Relaxed structures from a DFT study of randomly placed Zr vacancies in ZrSi2 (Cmcm); 5.9 per 100 lattice sites, or 18% of the Zr sites

They can include metastable forms, forms that only their symmetry keeps from distorting, and reference structures, such as a clean host or a free molecule. Many lattices were held, and may come from another functional. Learned potentials proposed many of the starting structures, and made any amorphous part.

A periodic cell (136 Si and 56 Zr atoms), relaxed in PBEsol with the lattice free:
192
Lattice="0.0167 -14.2337 -0.0066 3.6301 -0.01 -14.5567 14.5348 -0.0147 3.6428" pbc="T T T"
Zr 3.655 -12.787 -13.705
Si 3.572 -7.824 -13.685
Zr 5.474 -5.695 -13.659
Si 3.628 -3.649 -13.675
Si 5.435 -0.655 -13.674
Zr 7.253 -12.78 -13.55
Si 5.444 -10.701 -13.647
Si 11.073 -6.307 -11.983
Zr 5.438 -8.61 -11.886
Si 3.518 -6.252 -11.889
Si 12.7 -3.682 -11.878
Si 5.476 -3.596 -11.855
Zr 3.639 -1.543 -11.877
Si 12.736 -13.481 -11.791
Si 3.631 -10.774 -11.817
Si 7.267 -10.701 -11.784
Si 10.913 -10.717 -11.792
Si 14.541 -10.713 -11.806
Zr 9.117 -8.589 -11.815
Si 7.286 -6.436 -11.774
Si 9.061 -3.595 -11.835
Zr 7.198 -1.462 -11.836
Zr 10.868 -1.505 -11.803
Si 9.068 -13.556 -11.721
Zr 12.737 -8.615 -11.707
Si 5.251 -13.509 -11.64
Zr 14.589 -12.822 -9.975
Si 9.087 -10.716 -9.986
Si 12.734 -10.728 -9.959
Si 16.372 -10.666 -10.014
Si 3.786 -7.917 -9.966
Si 10.9 -7.743 -9.987
Si 14.635 -7.7 -9.978
Zr 9.111 -5.656 -9.972
Zr 5.46 -5.613 -10.012
Zr 12.724 -5.649 -10.013
Si 14.598 -3.658 -9.987
Si 10.914 -3.571 -9.978
Si 3.656 -3.481 -9.972
Si 7.29 -3.476 -9.964
Si 12.725 -0.892 -9.963
Si 16.349 -0.784 -9.987
Zr 7.181 -12.806 -9.925
Zr 10.903 -12.831 -9.947
Si 5.407 -10.59 -9.931
Si 7.073 -8.122 -9.905
Si 8.853 -1.022 -9.853
Si 5.302 -1.118 -9.724
Si 4.987 -13.473 -8.266
Si 12.774 -13.487 -8.157
Si 2.475 -12.998 -8.23
Si 3.674 -10.677 -8.185
Si 10.891 -10.689 -8.171
Si 7.232 -10.605 -8.218
Zr 9.094 -8.589 -8.233
Zr 12.72 -8.576 -8.187
Si 7.215 -6.491 -8.187
Si 3.73 -6.408 -8.154
Si 14.592 -6.132 -8.177
Si 16.38 -3.714 -8.229
Si 9.052 -3.529 -8.195
Si 5.471 -3.308 -8.196
Si 8.98 -13.68 -8.094
Si 16.564 -13.473 -8.071
Si 14.557 -10.706 -8.145
Zr 16.379 -8.593 -8.13
Si 12.721 -3.68 -8.108
Zr 10.866 -1.499 -8.119
Zr 14.589 -1.539 -8.12
Si 11.08 -6.264 -7.995
Si 5.416 -10.539 -6.463
Si 3.846 -8.052 -6.466
Si 2.113 -0.599 -6.526
Zr 7.119 -12.752 -6.428
Zr 10.901 -12.767 -6.352
Si 1.881 -10.7 -6.402
Si 12.752 -10.706 -6.355
Si 16.416 -10.736 -6.364
Si 7.235 -8.145 -6.393
Si 14.495 -7.735 -6.359
Zr 1.827 -5.647 -6.425
Zr 9.027 -5.632 -6.393
Si 10.936 -3.663 -6.355
Si 3.654 -3.459 -6.411
Si 7.303 -3.332 -6.374
Si 8.556 -1.141 -6.36
Si 5.392 -0.717 -6.393
Zr 14.661 -12.821 -6.32
Si 9.075 -10.594 -6.323
Si 10.753 -8.002 -6.285
Zr 16.392 -5.658 -6.287
Zr 5.501 -5.565 -6.349
Si 14.55 -3.641 -6.321
Si 12.729 -0.799 -6.342
Si 16.641 -0.757 -6.163
Si 8.962 -13.663 -4.656
Si 14.334 -6.091 -4.653
Si 5.112 -13.25 -4.574
Si 2.245 -13.243 -4.6
Si 7.305 -10.653 -4.574
Si 10.852 -10.6 -4.573
Zr 1.865 -8.622 -4.592
Zr 16.379 -8.598 -4.572
Si 3.664 -6.356 -4.604
Si 10.933 -6.399 -4.579
Si 12.719 -3.686 -4.59
Si 1.842 -3.562 -4.571
Si 9.062 -3.523 -4.554
Zr 10.872 -1.481 -4.59
Si 12.776 -13.429 -4.543
Si 3.662 -10.953 -4.531
Si 14.56 -10.676 -4.546
Zr 5.463 -8.651 -4.483
Zr 12.703 -8.582 -4.534
Si 7.331 -6.609 -4.549
Si 16.44 -3.476 -4.536
Si 5.542 -3.43 -4.547
Zr 3.636 -1.47 -4.529
Zr 14.56 -1.507 -4.543
Si 8.876 -0.994 -2.862
Zr 14.7 -12.811 -2.774
Zr 7.284 -12.735 -2.757
Zr 10.876 -12.741 -2.778
Si 1.875 -10.734 -2.754
Si 9.071 -10.431 -2.771
Si 14.549 -7.828 -2.795
Zr 5.513 -5.665 -2.752
Zr 9.069 -5.632 -2.797
Si 10.905 -3.564 -2.751
Si 7.278 -3.455 -2.797
Si 12.712 -0.809 -2.751
Si 5.524 -0.686 -2.816
Si 1.883 -0.592 -2.762
Si 5.411 -10.776 -2.713
Si 12.755 -10.7 -2.741
Si 7.648 -8.154 -2.691
Si 10.568 -8.044 -2.75
Si 3.662 -7.887 -2.738
Zr 1.822 -5.677 -2.726
Zr 12.674 -5.676 -2.667
Si 3.669 -3.572 -2.745
Si 14.552 -3.571 -2.717
Si 9.072 -13.535 -0.97
Si 12.755 -13.451 -0.963
Si 2.012 -13.254 -1.023
Si 5.294 -13.31 -1.021
Si 14.538 -10.691 -0.953
Zr 14.609 -1.442 -0.956
Si 3.654 -10.801 -0.948
Si 7.33 -10.647 -0.898
Si 10.853 -10.618 -0.924
Zr 1.843 -8.619 -0.917
Zr 5.5 -8.616 -0.926
Zr 12.689 -8.58 -0.938
Si 7.461 -6.415 -0.869
Si 10.665 -6.4 -0.871
Si 14.564 -6.365 -0.933
Si 3.665 -6.341 -0.926
Si 9.075 -3.673 -0.863
Si 1.851 -3.564 -0.932
Si 5.467 -3.573 -0.929
Si 12.727 -3.529 -0.929
Zr 7.244 -1.477 -0.875
Zr 10.856 -1.474 -0.946
Zr 3.649 -1.439 -0.93
Si 7.501 -8.022 0.831
Si 10.692 -7.973 0.829
Zr 12.708 -5.665 0.827
Zr 7.27 -12.778 0.909
Zr 10.902 -12.774 0.88
Zr 14.576 -12.78 0.87
Si 5.458 -10.683 0.943
Si 12.724 -10.682 0.871
Si 9.091 -10.592 0.882
Si 3.68 -7.933 0.897
Si 14.551 -7.874 0.922
Zr 5.466 -5.683 0.896
Si 10.857 -3.651 0.868
Si 3.652 -3.554 0.899
Si 7.288 -3.628 0.909
Si 14.551 -3.567 0.869
Si 12.72 -0.859 0.864
Si 9.073 -0.8 0.929
Si 5.434 -0.7 0.902
Si 10.837 -6.275 2.621
Si 12.739 -13.501 2.686
Si 14.52 -10.682 2.706
Zr 12.686 -8.569 2.673
Zr 10.91 -1.546 2.725
Zr 14.546 -1.514 2.718
Si 14.36 -6.177 2.813
Si 12.746 -3.71 2.764

A periodic cell (136 Si and 56 Zr atoms), relaxed in PBEsol with the lattice free:
192
Lattice="3.6333 -0.006 -14.5319 14.6125 -0.0108 3.6528 0.0163 -14.2275 3.6312" pbc="T T T"
Si 5.475 -0.708 -13.602
Si 3.665 -10.575 -11.821
Si 5.453 -3.657 -11.778
Si 9.133 -3.462 -11.817
Zr 3.646 -1.468 -11.811
Zr 7.232 -1.489 -11.774
Si 3.836 -6.255 -11.705
Si 7.084 -6.235 -11.704
Si 12.74 -1.23 -10.161
Zr 3.656 -12.742 -10.081
Si 3.883 -8.003 -10.121
Si 7.128 -7.897 -10.059
Zr 9.159 -5.627 -10.084
Zr 7.289 -12.743 -9.968
Si 9.141 -10.676 -9.971
Si 5.465 -10.557 -10.045
Si 10.965 -7.719 -9.957
Zr 12.762 -5.579 -9.972
Si 7.232 -3.69 -10.025
Si 3.679 -3.634 -9.982
Si 10.925 -3.398 -10.026
Si 14.622 -3.443 -10.015
Si 9.225 -0.92 -10.017
Si 16.329 -0.86 -10.02
Si 5.389 -0.572 -9.937
Si 3.796 -6.375 -8.264
Zr 7.276 -1.569 -8.251
Si 9.131 -13.604 -8.175
Si 14.593 -10.696 -8.163
Zr 9.119 -8.55 -8.215
Zr 12.768 -8.58 -8.153
Zr 16.406 -8.582 -8.157
Si 14.597 -6.307 -8.157
Si 7.277 -6.202 -8.229
Si 5.473 -3.687 -8.206
Si 12.765 -13.696 -8.107
Si 5.305 -13.269 -8.1
Si 3.664 -10.803 -8.125
Si 7.315 -10.676 -8.136
Si 10.942 -10.692 -8.14
Zr 5.473 -8.607 -8.094
Si 9.128 -3.712 -8.125
Si 16.431 -3.57 -8.135
Si 12.79 -3.548 -8.112
Zr 3.687 -1.482 -8.141
Zr 10.895 -1.489 -8.057
Zr 14.614 -1.463 -8.109
Si 10.762 -6.119 -8.043
Zr 7.287 -12.807 -6.355
Si 9.112 -10.702 -6.356
Si 16.424 -10.713 -6.374
Si 7.352 -7.79 -6.373
Si 10.891 -7.814 -6.355
Si 1.892 -0.565 -6.398
Si 5.59 -0.471 -6.403
Zr 10.914 -12.845 -6.325
Zr 14.619 -12.822 -6.341
Si 5.474 -10.761 -6.348
Si 12.761 -10.715 -6.331
Si 3.548 -7.984 -6.283
Si 14.597 -7.923 -6.337
Zr 5.474 -5.675 -6.311
Zr 12.794 -5.67 -6.325
Zr 16.434 -5.694 -6.325
Si 10.933 -3.673 -6.349
Si 3.69 -3.571 -6.334
Si 14.632 -3.575 -6.317
Si 7.318 -3.51 -6.295
Si 12.777 -0.789 -6.313
Si 16.511 -0.637 -6.287
Si 8.813 -0.991 -6.199
Si 12.78 -13.609 -4.587
Si 2.217 -13.189 -4.572
Zr 16.487 -8.616 -4.587
Si 7.402 -6.322 -4.572
Si 10.829 -6.264 -4.579
Si 9.105 -3.659 -4.633
Si 1.853 -3.541 -4.557
Zr 10.933 -1.505 -4.556
Zr 3.67 -1.402 -4.588
Si 16.591 -13.375 -4.482
Si 5.027 -13.106 -4.519
Si 3.646 -10.887 -4.531
Si 7.307 -10.81 -4.505
Si 10.946 -10.713 -4.533
Si 14.61 -10.696 -4.531
Zr 5.519 -8.671 -4.512
Zr 9.104 -8.618 -4.507
Zr 12.757 -8.582 -4.507
Si 14.61 -6.45 -4.456
Si 3.644 -6.429 -4.515
Si 12.793 -3.58 -4.504
Si 16.449 -3.581 -4.505
Si 5.516 -3.476 -4.541
Zr 14.627 -1.47 -4.509
Si 8.933 -13.523 -4.381
Si 8.948 -0.851 -2.879
Si 5.636 -0.707 -2.922
Si 1.866 -10.606 -2.785
Si 3.543 -8.052 -2.815
Si 3.678 -3.539 -2.766
Si 7.309 -3.481 -2.764
Si 1.855 -0.654 -2.807
Zr 10.946 -12.777 -2.693
Zr 14.65 -12.752 -2.694
Si 5.493 -10.82 -2.664
Si 12.77 -10.69 -2.704
Zr 1.839 -5.673 -2.72
Zr 5.523 -5.669 -2.729
Zr 12.751 -5.703 -2.674
Zr 16.468 -5.701 -2.719
Zr 9.106 -5.622 -2.729
Si 10.957 -3.571 -2.72
Si 14.622 -3.589 -2.7
Si 12.765 -0.778 -2.728
Si 9.105 -10.631 -2.638
Si 16.472 -10.59 -2.646
Si 14.78 -8.135 -2.614
Si 7.393 -7.861 -2.605
Si 10.811 -7.887 -2.617
Si 5.632 -12.99 -1.164
Si 8.903 -13.417 -1.036
Si 2.07 -13.161 -1.046
Si 3.67 -10.781 -0.958
Si 12.802 -13.415 -0.895
Si 7.335 -10.676 -0.922
Si 10.916 -10.605 -0.89
Si 14.625 -10.588 -0.911
Zr 1.838 -8.61 -0.885
Zr 5.451 -8.601 -0.896
Zr 12.762 -8.571 -0.876
Si 3.688 -6.463 -0.924
Si 14.658 -6.463 -0.904
Si 5.477 -3.576 -0.914
Si 12.785 -3.552 -0.911
Si 1.844 -3.543 -0.94
Zr 7.307 -1.499 -0.912
Zr 10.911 -1.489 -0.942
Zr 3.679 -1.448 -0.934
Zr 14.618 -1.447 -0.91
Si 10.755 -6.268 -0.781
Si 9.13 -3.667 -0.835
Si 7.482 -6.221 -0.746
Si 14.763 -8.089 0.823
Si 7.521 -8.028 0.77
Si 10.771 -7.945 0.845
Zr 1.826 -5.659 0.831
Zr 10.911 -12.789 0.884
Zr 3.733 -12.722 0.945
Zr 14.649 -12.735 0.89
Si 12.771 -10.692 0.918
Si 9.139 -10.61 0.91
Zr 5.451 -5.649 0.94
Zr 12.788 -5.631 0.906
Si 3.64 -3.55 0.897
Si 14.628 -3.563 0.908
Si 0.013 -3.545 0.882
Zr 7.321 -12.735 0.975
Si 1.862 -10.57 0.994
Si 5.506 -10.633 0.964
Si 7.33 -3.544 0.967
Si 10.935 -3.474 0.992
Si 9.132 -1.009 1.045
Si 12.591 -1.044 1.024
Si 3.551 -7.924 1.059
Si 5.645 -1.065 1.06
Si 7.486 -6.304 2.566
Si 10.81 -6.248 2.61
Si 1.88 -13.419 2.703
Si 10.956 -10.706 2.748
Si 14.606 -10.672 2.728
Zr 12.778 -8.56 2.707
Zr 5.544 -8.518 2.748
Si 14.594 -6.481 2.71
Si 9.13 -3.505 2.695
Si 12.791 -3.508 2.745
Zr 14.652 -1.451 2.719
Si 5.503 -13.608 2.782
Si 9.133 -13.612 2.753
Si 12.8 -13.523 2.779
Si 7.307 -10.676 2.779
Si 3.679 -10.586 2.756
Zr 9.135 -8.594 2.799
Zr 14.666 -12.727 4.548
Si 12.775 -10.672 4.55
Si 10.973 -7.801 4.523
Zr 7.321 -12.817 4.581
Zr 10.944 -12.816 4.569
Si 9.132 -10.7 4.586
Zr 12.804 -5.649 4.554
Si 14.737 -7.937 4.686
Si 12.771 -13.576 6.32

A periodic cell (136 Si and 56 Zr atoms), relaxed in PBEsol with the lattice free:
192
Lattice="3.63 0.0305 -14.5508 -14.5501 -0.0056 -3.6452 -3.6244 14.2304 -0.0306" pbc="T T T"
Zr -10.9 1.508 -17.379
Si -9.037 3.505 -17.349
Si -10.924 6.299 -17.334
Zr -12.755 8.562 -17.31
Si -10.916 10.67 -17.3
Si -12.633 13.75 -17.308
Si -5.614 1.007 -15.552
Si -7.237 3.481 -15.58
Si -1.839 0.872 -15.491
Si -9.093 1.078 -15.473
Zr -12.76 5.636 -15.467
Zr -9.094 5.597 -15.508
Si -3.568 7.596 -15.524
Si -7.217 7.743 -15.497
Si -10.915 7.882 -15.497
Si -12.733 10.697 -15.491
Si -9.08 10.696 -15.522
Si -5.429 10.694 -15.516
Zr -14.54 12.816 -15.519
Zr -10.904 12.815 -15.482
Zr -7.281 12.817 -15.534
Zr -3.606 12.831 -15.524
Si -10.925 3.453 -15.449
Si -3.653 3.821 -15.42
Si -3.584 5.982 -13.842
Si -7.085 6.07 -13.799
Zr -3.658 1.56 -13.674
Si 1.834 3.6 -13.69
Si -5.488 3.685 -13.668
Si -1.816 3.706 -13.665
Si -0.202 6.171 -13.734
Si -10.894 6.32 -13.658
Zr -12.735 8.592 -13.667
Zr -9.073 8.59 -13.693
Zr -5.423 8.555 -13.714
Zr -1.835 8.573 -13.675
Si -14.572 10.706 -13.668
Si -10.917 10.701 -13.681
Si -7.256 10.695 -13.701
Si -3.621 10.693 -13.712
Si 0.005 10.695 -13.658
Si -5.462 13.516 -13.711
Si -9.079 13.577 -13.707
Si -12.779 13.658 -13.72
Zr -7.275 1.539 -13.606
Zr 0.007 1.524 -13.637
Si -12.694 3.486 -13.639
Si -9.136 3.527 -13.621
Si -1.81 13.607 -13.643
Si -9.214 0.881 -11.854
Si -10.911 3.501 -11.863
Si -7.245 7.758 -11.9
Si -3.635 7.758 -11.878
Si -12.738 10.716 -11.854
Si -9.088 10.705 -11.863
Si -5.45 10.69 -11.916
Si -1.833 10.685 -11.854
Zr -14.564 12.806 -11.854
Zr -10.936 12.83 -11.866
Zr -7.26 12.819 -11.862
Zr -3.636 12.8 -11.912
Si -5.46 0.842 -11.786
Si -1.831 0.758 -11.786
Si -7.271 3.574 -11.773
Si -3.647 3.551 -11.777
Si -0.031 3.57 -11.771
Zr -12.731 5.67 -11.817
Zr -9.059 5.668 -11.82
Zr -5.431 5.658 -11.816
Si -0.033 7.846 -11.848
Si -10.9 7.923 -11.837
Si 2.019 0.956 -11.674
Zr -1.868 5.669 -11.744
Zr -9.024 8.597 -10.052
Zr -5.437 8.66 -10.088
Si -7.264 10.715 -10.064
Zr -10.945 1.496 -10.032
Zr -7.322 1.475 -9.954
Zr -0.019 1.465 -9.991
Si -12.724 3.577 -9.992
Si -9.103 3.609 -9.967
Si -10.874 6.435 -9.953
Si -0.036 6.367 -9.954
Zr -12.723 8.641 -9.987
Zr -1.889 8.611 -9.977
Si -10.897 10.716 -10.049
Si -14.574 10.825 -9.977
Si -3.638 10.814 -10.007
Si -9.084 13.442 -10.018
Si -1.91 13.439 -10.022
Zr -3.642 1.474 -9.941
Si -5.458 3.64 -9.941
Si -1.822 3.582 -9.941
Si -3.816 6.37 -9.863
Si -5.286 13.246 -9.921
Si -12.882 13.491 -9.897
Si -7.083 6.444 -9.84
Si -12.646 0.451 -8.259
Si -5.479 0.784 -8.164
Si -0.019 3.569 -8.151
Si -7.21 3.652 -8.169
Zr -12.725 5.683 -8.18
Si -14.586 7.949 -8.207
Si -0.035 8.01 -8.166
Si -9.098 10.594 -8.183
Si -5.426 10.642 -8.182
Si -12.806 10.804 -8.193
Si -1.892 10.795 -8.227
Zr -7.256 12.712 -8.16
Zr -10.913 12.771 -8.181
Si -1.768 0.595 -8.123
Si 1.794 0.626 -8.14
Si -9.345 0.945 -8.062
Si -10.873 3.523 -8.144
Si -3.67 3.609 -8.146
Zr -8.997 5.723 -8.147
Zr -1.927 5.703 -8.112
Si -10.694 8.16 -8.079
Si -3.913 7.88 -7.988
Si -7.11 8.298 -7.955
Si -6.768 6.425 -6.486
Si -16.266 13.299 -6.466
Zr -7.305 1.479 -6.354
Zr -3.642 1.473 -6.356
Si -12.638 3.467 -6.397
Si -1.811 3.546 -6.351
Si -9.073 3.568 -6.388
Si -4.273 5.963 -6.396
Si -14.596 6.332 -6.414
Si -0.048 6.394 -6.365
Si -10.839 6.458 -6.401
Zr -12.745 8.597 -6.4
Zr -1.871 8.713 -6.361
Si -7.295 10.435 -6.416
Si -10.899 10.618 -6.398
Si -14.587 10.766 -6.418
Si -3.685 10.957 -6.395
Si -2.266 13.141 -6.419
Si -5.088 13.18 -6.401
Si -9.081 13.452 -6.386
Si -12.899 13.564 -6.399
Zr 0.021 1.441 -6.326
Si -5.422 3.603 -6.345
Si -12.399 0.906 -4.685
Zr -8.936 5.714 -4.65
Si -3.871 7.77 -4.7
Si -7.089 7.883 -4.653
Si -1.773 0.565 -4.574
Si -9.474 1.089 -4.569
Si -10.832 3.318 -4.555
Si -14.551 3.555 -4.617
Si -7.187 3.645 -4.58
Si -3.668 3.605 -4.561
Zr -12.687 5.615 -4.602
Zr -1.944 5.7 -4.6
Si -14.57 7.906 -4.591
Si -10.75 7.992 -4.628
Si -9.078 10.534 -4.631
Si -5.439 10.599 -4.638
Si -16.386 10.658 -4.555
Si -12.728 10.659 -4.562
Zr -10.916 12.745 -4.592
Zr -7.253 12.706 -4.627
Si -5.487 0.793 -4.546
Si 0.01 3.584 -4.544
Si -1.861 10.847 -4.547
Zr -14.536 12.754 -4.522
Si -6.824 6.14 -2.859
Si -5.213 13.16 -2.899
Zr 0.056 1.415 -2.778
Zr -3.647 1.523 -2.761
Si -1.791 3.563 -2.774
Si -10.738 6.223 -2.763
Si -4.019 6.155 -2.811
Zr -12.699 8.518 -2.763
Zr -1.887 8.615 -2.792
Si -10.892 10.631 -2.764
Si -7.258 10.672 -2.761
Si -3.641 10.82 -2.793
Si -9.067 13.449 -2.781
Si -12.76 13.693 -2.813
Zr -7.288 1.593 -2.739
Si -9.065 3.798 -2.651
Si -5.455 3.841 -2.715
Zr -9.016 8.523 -2.739
Zr -5.429 8.631 -2.725
Si -1.806 0.705 -1.015
Zr -1.865 5.658 -0.967
Si -3.705 7.709 -0.962
Si -3.675 3.619 -0.907
Si -5.432 10.689 -0.919
Zr -3.579 12.799 -0.865
